Relaxed structures from a DFT study of interstitial B at the metastable form of the coincidence interface of tetragonal MoSi2(110) with O-terminated α-quartz SiO2(0001)

They can include metastable forms and reference structures, such as a clean host or a free molecule. Learned potentials proposed many of the starting structures, and made any amorphous part.

A periodic cell (BMo47O84Si129), relaxed in r2SCAN with the first 48 atoms held:
261
Lattice="13.5521 0 0 6.7438 11.755 0 -0.3492 -0.0214 22.9423" pbc="T T T"
Si 16.511 5.204 0.283
Si 14.201 8.97 0.311
Si 11.928 5.315 0.405
Si 16.348 10.415 0.366
Si 7.39 2.471 0.475
Si 7.372 5.053 0.524
Si 7.349 10.39 0.49
Si 11.913 10.464 0.505
Si 9.685 6.475 0.552
Si 2.932 2.704 0.697
Mo 14.153 3.912 0.733
Mo 16.514 7.814 0.707
Mo 9.684 11.626 0.666
Mo 9.665 3.846 0.772
Si 14.214 6.468 0.814
Mo 7.365 7.794 0.77
Mo 11.899 7.837 0.845
Mo 18.674 11.575 0.752
Mo 14.141 11.664 0.805
Si 5.2 1.276 0.875
Si 9.543 1.252 0.949
Mo 5.162 3.832 0.851
Si 5.188 6.374 0.884
Si 9.77 9.127 0.893
Si 18.676 9.068 0.992
Si 13.552 1.611 1.136
Si 11.629 4.915 20.429
Si 16.412 6.561 20.674
Si 6.897 3.696 20.789
Si 12.889 10.057 20.752
Si 10.749 0.169 20.889
Si 2.037 1.526 20.91
O 11.441 3.391 20.943
Si 7.869 8.209 20.998
O 2.691 5.187 21.535
O 13.506 8.804 21.571
O 2.252 0.127 21.681
O 7.321 2.45 21.734
O 11.479 5.898 21.707
O 16.265 7.817 21.652
O 6.627 4.956 21.784
O 17.121 10.687 21.896
O 12.354 11.065 21.929
O 11.217 1.247 22.045
O 7.086 9.258 22.014
O 1.825 2.641 22.101
O 8.364 7.029 22.054
Si 11.406 2.902 22.54
Mo 1.788 1.883 2.923
Si 8.554 3.201 2.923
Si 10.794 4.502 2.879
Si 15.305 4.529 2.909
Si 13.05 8.453 2.943
Si 8.54 11.033 2.92
Si 13.058 11.02 2.933
Si 17.535 11.029 2.916
Si 8.52 0.549 3.036
Si 4.016 0.56 2.975
Mo 6.274 1.891 3.046
Mo 10.817 1.873 3.021
Si 4.036 3.226 2.998
Si 13.04 3.304 2.95
Si 6.286 4.48 2.96
Mo 4.024 5.827 3.049
Mo 8.543 5.821 2.977
Mo 13.063 5.839 2.996
Si 6.297 7.112 3.01
Si 10.811 7.133 2.971
Si 15.341 7.144 2.954
Si 8.5 8.407 2.963
Si 17.519 8.417 3.048
Mo 15.313 9.727 3.048
Si 13.053 0.466 3.092
Mo 6.281 9.724 3.051
Mo 10.775 9.74 3.055
Si 0.662 1.242 5.225
Si 5.172 1.249 5.224
Si 9.699 1.261 5.231
Si 2.881 2.546 5.231
Si 11.913 2.547 5.224
Mo 14.185 3.848 5.225
Mo 9.674 3.859 5.239
Si 7.416 5.168 5.223
Si 11.936 5.18 5.208
Si 9.638 6.469 5.199
Si 14.157 6.467 5.238
Si 9.66 9.088 5.231
Si 14.179 9.094 5.223
Mo 9.635 11.711 5.247
Si 7.412 2.554 5.258
Mo 5.147 3.857 5.273
Si 16.436 5.17 5.267
Si 5.125 6.458 5.254
Mo 7.399 7.763 5.273
Mo 11.92 7.769 5.264
Mo 16.425 7.762 5.287
Si 5.146 9.082 5.256
Si 7.396 10.364 5.272
Si 11.914 10.382 5.261
Si 16.414 10.379 5.257
Mo 14.163 11.709 5.269
Mo 18.683 11.697 5.274
Si 13.157 3.114 7.383
Si 10.689 4.605 7.392
Si 4.023 0.583 7.474
Si 8.553 0.607 7.497
Si 13.036 0.563 7.534
Mo 1.75 1.893 7.491
Mo 6.299 1.91 7.528
Mo 10.82 1.963 7.534
Si 4.024 3.223 7.517
Si 8.546 3.214 7.54
Si 6.253 4.513 7.539
Mo 3.991 5.832 7.537
Mo 8.531 5.81 7.523
Mo 13.016 5.771 7.548
Si 6.265 7.124 7.537
Si 10.796 7.152 7.49
Si 15.288 7.169 7.492
Si 8.521 8.417 7.525
Si 17.559 8.442 7.53
Mo 6.266 9.71 7.499
Mo 10.768 9.743 7.49
Mo 15.308 9.765 7.488
Si 8.503 11.03 7.52
Si 13.045 11.044 7.523
Si 17.561 11.074 7.527
Si 15.308 4.514 7.601
Si 13.069 8.457 7.567
B 11.894 3.767 8.822
Si 5.065 1.281 9.704
Si 2.837 2.479 9.696
Mo 5.1 3.854 9.68
Si 9.706 6.46 9.733
Si 14.218 6.582 9.688
Mo 7.444 7.712 9.746
Mo 11.961 7.821 9.695
Mo 16.381 7.888 9.747
Si 11.824 10.414 9.748
Si 16.35 10.469 9.704
Mo 9.552 11.685 9.691
Mo 18.666 11.736 9.706
Si 9.716 1.252 9.786
Si 14.118 1.257 9.76
Si 7.334 2.59 9.81
Mo 9.764 3.844 9.774
Mo 14.131 3.839 9.767
Si 7.446 5.112 9.772
Si 5.113 6.501 9.788
Si 5.19 9.139 9.803
Si 9.693 9.056 9.789
Si 7.325 10.332 9.779
Mo 14.084 11.72 9.753
Si 2.912 5.308 9.905
Si 12.066 5.351 10.173
Mo 14.089 9.192 10.616
Mo 11.843 2.442 10.854
Si 2.213 4.065 11.791
Si 6.699 0.509 11.98
O 9.942 3.601 11.957
Si 7.565 6.737 11.965
Si 16.685 8.688 11.964
Si 8.863 11.374 11.952
Si 12.54 7.933 12.135
O 3.551 3.212 12.347
O 5.343 1.197 12.588
O 0.754 0.055 12.731
O 12.439 2.011 12.68
O 15.545 9.643 12.71
O 8.63 5.793 12.765
O 6.211 6.685 12.915
O 13.514 6.868 12.904
O 17.98 8.755 12.942
O 9.512 10.242 12.9
O 15.226 4.81 13.139
Si 9.355 4.389 13.242
O 11.298 8.2 13.157
O 7.645 0.258 13.283
Si 4.452 2.324 13.373
Si 13.296 1.001 13.602
Si 5.436 7.801 13.8
Si 14.307 5.901 13.909
Si 10.354 9.286 13.875
Si 15.124 10.706 13.903
O 5.513 3.272 14.135
O 8.194 3.552 14.075
O 3.409 1.55 14.346
O 10.566 4.782 14.26
O 6.576 8.744 14.448
O 12.275 0.063 14.456
O 14.291 1.773 14.636
O 9.266 8.452 14.72
O 11.326 10.261 14.717
O 16.438 11.19 14.669
O 13.206 5.139 14.802
O 15.342 6.821 14.762
O 14.031 9.964 14.825
O 4.49 7.059 14.868
Si 6.866 3.487 15.019
Si 2.173 1.785 15.386
Si 11.697 5.02 15.388
Si 7.84 8.629 15.461
Si 17.774 11.642 15.468
Si 12.643 10.159 15.65
Si 16.655 6.971 15.701
O 6.675 4.889 15.806
O 2.359 3.245 16.027
O 6.942 2.26 16.088
O 10.735 1.286 16.226
O 11.364 6.405 16.178
O 7.894 9.99 16.301
O 11.738 3.754 16.393
O 7.627 7.332 16.367
O 12.692 11.548 16.448
O 2.258 0.627 16.516
O 18.079 10.466 16.544
O 3.253 5.673 16.629
O 16.482 8.329 16.564
O 12.484 8.849 16.557
Si 7.199 5.9 16.954
Si 6.501 1.128 17.165
Si 11.186 2.483 17.218
Si 2.585 4.323 17.199
Si 11.888 7.509 17.238
Si 8.439 11.097 17.327
Si 17.27 9.411 17.483
O 8.526 5.238 17.588
O 14.694 4.7 17.817
O 7.839 0.69 17.972
O 6.011 6.193 18.014
O 5.303 1.657 18.123
O 9.891 2.986 18.055
O 13.134 6.893 18.05
O 12.358 1.919 18.192
O 10.631 7.986 18.155
O 9.621 10.464 18.241
O 7.165 11.534 18.21
O 3.615 3.719 18.27
O 16.158 10.248 18.328
O 4.809 8.613 18.383
Si 9.254 4.33 18.698
Si 14.065 5.818 18.808
Si 15.236 11.401 19.016
Si 13.141 0.832 19.1
Si 4.442 2.624 19.107
Si 5.454 7.284 19.082
Si 10.248 9.242 19.111
O 10.468 5.204 19.335
O 15.282 6.6 19.508
O 8.125 3.95 19.78
O 13.115 5.032 19.835
O 11.614 9.697 19.829
O 14.029 10.732 19.839
O 18.79 11.719 19.947
O 9.461 0.517 19.997
O 0.663 1.58 20.05
O 3.353 1.814 19.996
O 5.51 3.394 20.032
O 4.327 6.572 19.97
O 6.752 7.71 19.962
O 9.139 8.792 20.211

A periodic cell (BMo47O84Si129), relaxed in r2SCAN with the first 48 atoms held:
261
Lattice="13.5521 0 0 6.7438 11.755 0 -0.3492 -0.0214 22.9423" pbc="T T T"
Si 16.511 5.204 0.283
Si 14.201 8.97 0.311
Si 11.928 5.315 0.405
Si 16.348 10.415 0.366
Si 7.39 2.471 0.475
Si 7.372 5.053 0.524
Si 7.349 10.39 0.49
Si 11.913 10.464 0.505
Si 9.685 6.475 0.552
Si 2.932 2.704 0.697
Mo 14.153 3.912 0.733
Mo 16.514 7.814 0.707
Mo 9.684 11.626 0.666
Mo 9.665 3.846 0.772
Si 14.214 6.468 0.814
Mo 7.365 7.794 0.77
Mo 11.899 7.837 0.845
Mo 18.674 11.575 0.752
Mo 14.141 11.664 0.805
Si 5.2 1.276 0.875
Si 9.543 1.252 0.949
Mo 5.162 3.832 0.851
Si 5.188 6.374 0.884
Si 9.77 9.127 0.893
Si 18.676 9.068 0.992
Si 13.552 1.611 1.136
Si 11.629 4.915 20.429
Si 16.412 6.561 20.674
Si 6.897 3.696 20.789
Si 12.889 10.057 20.752
Si 10.749 0.169 20.889
Si 2.037 1.526 20.91
O 11.441 3.391 20.943
Si 7.869 8.209 20.998
O 2.691 5.187 21.535
O 13.506 8.804 21.571
O 2.252 0.127 21.681
O 7.321 2.45 21.734
O 11.479 5.898 21.707
O 16.265 7.817 21.652
O 6.627 4.956 21.784
O 17.121 10.687 21.896
O 12.354 11.065 21.929
O 11.217 1.247 22.045
O 7.086 9.258 22.014
O 1.825 2.641 22.101
O 8.364 7.029 22.054
Si 11.406 2.902 22.54
Mo 1.792 1.869 2.917
Si 8.565 3.19 2.939
Si 10.796 4.487 2.887
Si 15.3 4.515 2.926
Si 15.344 7.133 2.947
Si 13.052 8.443 2.942
Si 8.542 11.024 2.92
Si 13.06 11.008 2.934
Si 17.539 11.021 2.915
Si 4.021 0.55 2.976
Si 8.523 0.539 3.04
Mo 6.278 1.876 3.045
Mo 10.824 1.856 3.02
Si 4.04 3.214 2.995
Si 13.038 3.293 2.957
Si 6.293 4.467 2.958
Mo 4.026 5.817 3.039
Mo 8.546 5.812 2.967
Mo 13.062 5.829 2.99
Si 6.303 7.103 3.004
Si 10.811 7.119 2.968
Si 8.506 8.398 2.964
Si 17.524 8.406 3.049
Mo 6.287 9.716 3.045
Mo 15.315 9.715 3.035
Si 13.062 0.461 3.098
Mo 10.778 9.733 3.055
Si 0.658 1.239 5.249
Si 5.178 1.226 5.226
Si 9.701 1.238 5.24
Si 2.881 2.527 5.223
Si 11.926 2.536 5.248
Mo 9.679 3.835 5.237
Mo 14.193 3.822 5.218
Si 7.431 5.144 5.218
Si 11.93 5.144 5.234
Si 5.137 6.441 5.233
Si 9.65 6.43 5.201
Si 14.169 6.445 5.21
Mo 11.921 7.754 5.25
Si 9.668 9.062 5.233
Si 14.189 9.074 5.223
Si 16.418 10.36 5.227
Mo 9.639 11.688 5.248
Si 7.423 2.531 5.258
Mo 5.154 3.838 5.256
Si 2.889 5.149 5.252
Mo 7.408 7.747 5.259
Mo 16.434 7.755 5.277
Si 5.153 9.062 5.253
Si 7.403 10.349 5.266
Si 11.918 10.365 5.271
Mo 14.17 11.672 5.275
Mo 18.688 11.673 5.273
Si 10.797 7.06 7.448
Si 4.016 0.566 7.47
Si 8.544 0.582 7.503
Si 13.03 0.571 7.521
Mo 1.752 1.885 7.497
Mo 6.29 1.878 7.504
Mo 10.787 1.889 7.504
Si 4.035 3.195 7.49
Si 8.565 3.188 7.541
Si 6.281 4.479 7.505
Si 15.313 4.476 7.537
Mo 13.066 5.748 7.48
Mo 4.016 5.804 7.497
Mo 8.545 5.776 7.503
Si 6.287 7.09 7.516
Si 15.301 7.111 7.502
Si 8.527 8.385 7.513
Si 13.06 8.408 7.502
Si 17.572 8.402 7.521
Mo 6.269 9.686 7.491
Mo 10.778 9.709 7.517
Mo 15.294 9.716 7.535
Si 8.501 11.013 7.515
Si 17.567 11.03 7.525
Si 13.048 3.169 7.554
Si 10.801 4.45 7.563
Si 13.029 11.022 7.578
Mo 5.148 3.832 9.634
Mo 11.971 7.695 9.629
Si 5.103 1.264 9.708
Si 14.101 1.259 9.724
Si 2.911 2.454 9.697
Si 7.452 5.09 9.748
Si 9.692 6.41 9.726
Si 14.188 6.364 9.737
Mo 7.433 7.687 9.732
Si 16.394 10.44 9.726
Mo 9.535 11.664 9.688
Mo 18.671 11.715 9.689
Si 9.746 1.26 9.783
Si 7.361 2.515 9.786
Mo 9.704 3.829 9.828
Mo 14.287 3.815 9.825
Si 12.015 5.051 9.787
Si 2.977 5.195 9.77
Si 5.137 6.415 9.761
Mo 16.448 7.804 9.762
Si 9.667 8.985 9.764
Si 5.202 9.105 9.791
Si 7.324 10.308 9.769
Mo 14.09 11.694 9.762
Si 11.698 10.405 9.873
Mo 14.15 8.976 9.963
Mo 11.901 2.471 10.839
B 13.13 10.214 11.397
Si 8.814 11.42 11.94
O 9.942 3.681 11.967
Si 15.474 3.948 11.96
Si 7.548 6.761 11.967
Si 12.521 8.22 12.027
Si 16.674 8.763 11.988
Si 6.509 0.316 12.098
O 3.347 3.236 12.465
O 5.227 1.232 12.576
O 0.685 0.109 12.673
O 12.379 2.032 12.671
O 8.627 5.847 12.77
O 18.082 8.819 12.823
O 6.215 6.706 12.936
O 13.593 7.3 12.887
O 15.715 9.737 12.875
O 11.243 8.344 13.043
O 9.469 10.397 12.989
O 15.163 5.077 13.078
O 7.634 0.333 13.294
Si 9.317 4.433 13.253
Si 4.37 2.347 13.402
Si 13.257 1.027 13.592
Si 5.446 7.872 13.765
Si 14.248 6.186 13.851
Si 10.352 9.388 13.871
O 8.129 3.592 14.037
Si 15.143 10.808 13.955
O 5.45 3.307 14.121
O 10.486 4.798 14.323
O 3.386 1.545 14.406
O 6.599 8.797 14.422
O 12.261 0.081 14.455
O 14.271 1.818 14.598
O 13.097 5.373 14.635
O 9.288 8.514 14.711
O 11.344 10.311 14.741
O 15.296 6.962 14.812
O 4.45 7.179 14.824
O 16.382 11.376 14.789
O 14.05 10.041 14.865
Si 6.817 3.496 14.998
Si 2.129 1.802 15.405
Si 11.673 5.109 15.367
Si 7.853 8.646 15.441
Si 17.781 11.717 15.507
Si 16.646 7.044 15.699
Si 12.657 10.192 15.675
O 6.635 4.872 15.832
O 6.912 2.247 16.041
O 2.318 3.261 16.043
O 10.839 1.38 16.243
O 11.319 6.45 16.209
O 7.635 7.307 16.279
O 11.852 3.841 16.368
O 7.886 9.961 16.354
O 2.185 0.638 16.522
O 12.676 11.55 16.528
O 3.26 5.692 16.552
O 16.505 8.358 16.628
O 12.497 8.862 16.553
O 18.082 10.52 16.564
Si 7.172 5.921 16.936
Si 6.479 1.165 17.172
Si 11.262 2.593 17.214
Si 2.57 4.377 17.177
Si 11.862 7.556 17.254
Si 8.401 11.107 17.349
Si 17.277 9.473 17.515
O 8.487 5.288 17.622
O 14.676 4.789 17.765
O 7.812 0.77 18.015
O 9.935 3.081 18.006
O 5.977 6.275 17.969
O 5.268 1.732 18.09
O 13.084 6.939 18.104
O 10.592 8.05 18.138
O 12.397 2.02 18.227
O 7.114 11.555 18.202
O 3.575 3.785 18.284
O 16.149 10.318 18.328
O 9.591 10.527 18.289
O 4.809 8.693 18.442
Si 9.246 4.372 18.701
Si 14.043 5.854 18.809
Si 15.218 11.453 19.03
Si 13.129 0.872 19.101
Si 4.416 2.677 19.1
Si 5.442 7.329 19.082
Si 10.229 9.286 19.122
O 10.452 5.24 19.361
O 15.266 6.611 19.525
O 8.13 3.935 19.777
O 13.111 5.019 19.82
O 11.608 9.709 19.834
O 14.021 10.747 19.839
O 12.026 -0.007 19.923
O 9.445 0.545 20.029
O 3.342 1.842 19.988
O 5.502 3.417 20.031
O 4.319 6.589 19.955
O 6.754 7.706 19.965
O 0.661 1.578 20.064
O 9.135 8.81 20.224

A periodic cell (BMo47O84Si129), relaxed in r2SCAN with the first 48 atoms held:
261
Lattice="13.5521 0 0 6.7438 11.755 0 -0.3492 -0.0214 22.9423" pbc="T T T"
Si 16.511 5.204 0.283
Si 14.201 8.97 0.311
Si 11.928 5.315 0.405
Si 16.348 10.415 0.366
Si 7.39 2.471 0.475
Si 7.372 5.053 0.524
Si 7.349 10.39 0.49
Si 11.913 10.464 0.505
Si 9.685 6.475 0.552
Si 2.932 2.704 0.697
Mo 14.153 3.912 0.733
Mo 16.514 7.814 0.707
Mo 9.684 11.626 0.666
Mo 9.665 3.846 0.772
Si 14.214 6.468 0.814
Mo 7.365 7.794 0.77
Mo 11.899 7.837 0.845
Mo 18.674 11.575 0.752
Mo 14.141 11.664 0.805
Si 5.2 1.276 0.875
Si 9.543 1.252 0.949
Mo 5.162 3.832 0.851
Si 5.188 6.374 0.884
Si 9.77 9.127 0.893
Si 18.676 9.068 0.992
Si 13.552 1.611 1.136
Si 11.629 4.915 20.429
Si 16.412 6.561 20.674
Si 6.897 3.696 20.789
Si 12.889 10.057 20.752
Si 10.749 0.169 20.889
Si 2.037 1.526 20.91
O 11.441 3.391 20.943
Si 7.869 8.209 20.998
O 2.691 5.187 21.535
O 13.506 8.804 21.571
O 2.252 0.127 21.681
O 7.321 2.45 21.734
O 11.479 5.898 21.707
O 16.265 7.817 21.652
O 6.627 4.956 21.784
O 17.121 10.687 21.896
O 12.354 11.065 21.929
O 11.217 1.247 22.045
O 7.086 9.258 22.014
O 1.825 2.641 22.101
O 8.364 7.029 22.054
Si 11.406 2.902 22.54
Mo 1.795 1.882 2.914
Si 8.573 3.204 2.939
Si 10.804 4.503 2.885
Si 15.306 4.529 2.923
Si 15.35 7.146 2.947
Si 13.059 8.453 2.943
Si 8.547 11.034 2.917
Si 13.066 11.018 2.93
Si 17.544 11.032 2.92
Si 4.025 0.561 2.971
Si 8.53 0.551 3.037
Mo 6.287 1.889 3.039
Mo 10.831 1.871 3.016
Si 4.045 3.228 2.992
Si 13.045 3.307 2.954
Si 6.301 4.481 2.955
Mo 4.032 5.832 3.043
Mo 8.554 5.826 2.971
Mo 13.072 5.841 2.993
Si 6.309 7.115 3.004
Si 10.82 7.13 2.972
Si 8.511 8.408 2.962
Mo 6.292 9.726 3.044
Mo 10.785 9.744 3.048
Mo 15.323 9.728 3.046
Si 13.066 0.469 3.097
Si 17.53 8.42 3.05
Si 0.666 1.262 5.24
Si 5.185 1.251 5.212
Si 9.716 1.263 5.231
Si 2.89 2.55 5.212
Si 7.434 2.558 5.248
Si 11.938 2.561 5.244
Mo 5.167 3.859 5.249
Mo 9.696 3.862 5.239
Mo 14.2 3.851 5.222
Si 2.898 5.17 5.249
Si 7.446 5.168 5.219
Si 11.944 5.173 5.238
Si 5.15 6.464 5.234
Si 9.667 6.455 5.211
Si 14.178 6.473 5.216
Si 9.682 9.084 5.223
Si 14.201 9.097 5.231
Mo 9.648 11.711 5.236
Mo 7.42 7.771 5.266
Mo 11.938 7.774 5.251
Mo 16.447 7.781 5.289
Si 5.164 9.085 5.261
Si 7.411 10.368 5.26
Si 11.93 10.383 5.252
Si 16.426 10.383 5.251
Mo 14.181 11.699 5.269
Mo 18.697 11.692 5.273
Si 4.03 0.588 7.446
Si 8.555 0.634 7.479
Si 13.052 0.599 7.507
Mo 1.768 1.908 7.479
Mo 6.3 1.913 7.498
Mo 10.809 1.929 7.495
Si 4.042 3.222 7.476
Si 8.583 3.228 7.533
Si 6.296 4.511 7.501
Si 15.327 4.509 7.533
Mo 4.038 5.819 7.483
Mo 8.573 5.807 7.515
Mo 13.077 5.812 7.516
Si 6.308 7.106 7.524
Si 10.832 7.124 7.474
Si 15.331 7.14 7.506
Si 8.559 8.414 7.506
Si 13.091 8.45 7.518
Si 17.585 8.434 7.533
Mo 6.286 9.714 7.509
Mo 10.796 9.733 7.486
Si 8.527 11.038 7.498
Si 13.042 11.053 7.521
Si 17.577 11.064 7.532
Si 13.063 3.211 7.552
Si 10.828 4.495 7.57
Mo 15.28 9.761 7.567
Mo 5.135 3.862 9.624
Mo 7.326 0.018 9.736
Mo 11.919 0.018 9.712
Si 5.086 1.29 9.664
Si 14.14 1.289 9.685
Si 9.746 1.358 9.742
Si 2.918 2.48 9.669
Si 9.751 6.452 9.722
Si 14.25 6.511 9.707
Mo 7.503 7.708 9.738
Mo 12.039 7.811 9.731
Mo 16.43 7.853 9.708
Si 7.43 10.318 9.735
Si 16.268 10.625 9.725
Mo 9.582 11.677 9.675
Si 7.354 2.61 9.774
Mo 14.302 3.846 9.804
Mo 9.727 3.886 9.815
Si 7.46 5.126 9.752
Si 12.057 5.089 9.815
Si 2.953 5.245 9.762
Si 5.096 6.421 9.781
Si 5.394 8.932 9.81
Si 9.742 9.053 9.757
Si 11.859 10.41 9.757
Mo 14.232 9.142 10.491
Mo 11.957 2.455 10.788
B 17.779 10.043 10.845
Si 15.5 3.883 11.919
Si 8.864 11.328 11.929
Si 6.665 0.601 11.951
O 9.863 3.711 11.965
Si 7.485 6.77 11.98
Si 16.704 8.971 12.006
Si 12.302 7.583 12.083
O 3.401 3.2 12.378
O 5.28 1.277 12.515
O 12.453 1.943 12.602
O 15.309 9.667 12.658
O 7.491 11.713 12.73
O 8.501 5.832 12.844
O 6.072 6.707 12.842
O 9.551 10.176 12.828
O 13.512 6.898 12.919
O 15.154 4.792 13.211
O 11.229 8.068 13.197
O 7.507 0.286 13.31
Si 9.255 4.426 13.265
O 17.584 8.477 13.284
Si 4.376 2.335 13.37
Si 13.274 0.926 13.559
Si 5.285 7.663 13.892
Si 10.289 9.202 13.864
Si 15.012 10.727 13.889
Si 14.259 5.912 13.963
O 5.428 3.281 14.144
O 8.113 3.531 14.067
O 3.376 1.509 14.343
O 10.461 4.801 14.301
O 12.221 0.032 14.413
O 6.423 8.659 14.488
O 14.26 1.728 14.583
O 16.374 11.184 14.598
O 9.13 8.424 14.657
O 11.259 10.149 14.738
O 13.11 5.171 14.804
O 15.316 6.784 14.816
O 13.968 9.977 14.856
Si 6.798 3.442 15.024
O 4.538 6.798 15.032
Si 2.125 1.727 15.371
Si 11.612 5.012 15.411
Si 7.728 8.576 15.449
Si 17.711 11.616 15.419
Si 12.576 10.11 15.677
Si 16.638 6.885 15.757
O 6.634 4.814 15.858
O 2.29 3.179 16.037
O 6.874 2.179 16.051
O 10.695 1.257 16.196
O 11.286 6.381 16.223
O 7.805 9.928 16.304
O 11.697 3.72 16.378
O 7.593 7.269 16.357
O 2.203 0.55 16.476
O 18.022 10.444 16.496
O 12.583 11.498 16.479
O 16.494 8.279 16.562
O 12.467 8.799 16.589
O 3.128 5.621 16.732
Si 7.177 5.848 16.971
Si 6.475 1.061 17.16
Si 11.161 2.44 17.202
Si 2.529 4.226 17.239
Si 11.878 7.459 17.273
Si 8.399 11.029 17.312
Si 17.27 9.377 17.466
O 8.524 5.205 17.586
O 7.845 0.609 17.909
O 14.652 4.56 17.908
O 6.009 6.151 18.048
O 13.149 6.809 18.016
O 9.88 2.946 18.061
O 5.34 1.605 18.177
O 12.348 1.873 18.158
O 3.616 3.626 18.245
O 10.651 7.935 18.226
O 9.606 10.398 18.193
O 7.161 11.492 18.229
O 16.166 10.197 18.339
O 4.838 8.6 18.351
Si 9.259 4.303 18.697
Si 14.075 5.766 18.825
Si 15.246 11.365 19
Si 13.144 0.815 19.095
Si 4.46 2.586 19.125
Si 5.461 7.277 19.082
Si 10.25 9.227 19.12
O 10.484 5.179 19.313
O 15.297 6.573 19.489
O 8.136 3.944 19.791
O 11.611 9.721 19.823
O 14.035 10.725 19.841
O 13.129 5.043 19.893
O 9.469 0.498 19.97
O 0.676 1.581 20.024
O 3.375 1.792 20.027
O 5.511 3.403 20.028
O 4.331 6.589 19.982
O 6.762 7.714 19.952
O 18.799 11.718 19.96
O 9.143 8.805 20.23
